Orthorhombic Au3NbSe2Te2 from first principles

This crystal was modelled from Ag3NbSe2Te2 (Cmm2; itself a constructed crystal) by replacing Ag by Au.

How was it computed?
Our DFT code relaxed the cell in r2SCAN, with our DFT code's soft PAW datasets, plane waves to 500 eV, Gaussian smearing of 0.02 eV. A copy was also relaxed with the hybrid HSE06 (our DFT code), PBEsol (our DFT code) and the machine-learned potential SevenNet-0.

Computing times, on virtual CPUs of a shared AMD EPYC server
Method | k-points | One run
r2SCAN (our DFT code) | 4×4×4 | 60 s on 1 CPU
PBEsol (our DFT code) | 4×4×4 | 42 s on 1 CPU
rSCAN (GPAW) | 4×4×4 | not given
DD-r2SCANH (VASP) | 2×2×2 | not given
HSE06 (our DFT code) | 3×3×3 | 66 s on 2 CPUs
SevenNet-0 | n/a | under 1 s on 1 CPU
One run is the wall time to compute the 8-atom cell from scratch, at fixed geometry with those k-points, plus any analysis of its bands, orbitals and charges, which differs between methods. One run of DD-r2SCANH (VASP) leaves out the run for its permittivity. Semilocal runs correct the energies, forces and stresses of HSE06 (our DFT code) for a coarse k-mesh, and a single run's time leaves them out.

Spin-orbit coupling is left out of the properties listed below, though the crystal holds Te. The HSE06 k-mesh is coarse, which can put its gap about 0.05 eV off.

Where are the atoms?
data_Au3NbSe2Te2
_symmetry_space_group_name_H-M 'Cmm2'
_symmetry_Int_Tables_number 35
_cell_length_a 8.546
_cell_length_b 8.916
_cell_length_c 6.158
_cell_angle_alpha 90
_cell_angle_beta 90
_cell_angle_gamma 90
loop_
_atom_site_label
_atom_site_fract_x
_atom_site_fract_y
_atom_site_fract_z
Se1 0 0.227 0.264
Nb1 0 0 0.4969
Au1 0 0 0.991
Au2 0.25 0.25 0.506
Te1 0.2635 0 0.7533

What does the calculation predict?
Property | r2SCAN | HSE06 | PBEsol | SevenNet-0
Band gap (eV) | 0.97 | 1.41 | 0.67 | n/a
Formation energy (eV/atom) | −0.350 | −0.397 | −0.270 | −0.354
Volume per atom (Å³) | 29.33 | 29.77 | 28.22 | 31.21
Mean static permittivity | 9.5 | n/a | n/a | n/a
Bulk modulus (GPa) | n/a | 31 | 34 | n/a
Harmonic-mean electron mass (m_e) | 0.334 | 0.403 | 0.292 | n/a

In r2SCAN the gap is indirect; the valence edge is mainly Te p and Au d. mBJ in the program VASP has no result, as it failed a test of convergence.

What is known of its stability?
At 0 K, r2SCAN finds no imaginary vibration at the zone centre, though SevenNet-0 finds a vibration that is very soft or unstable.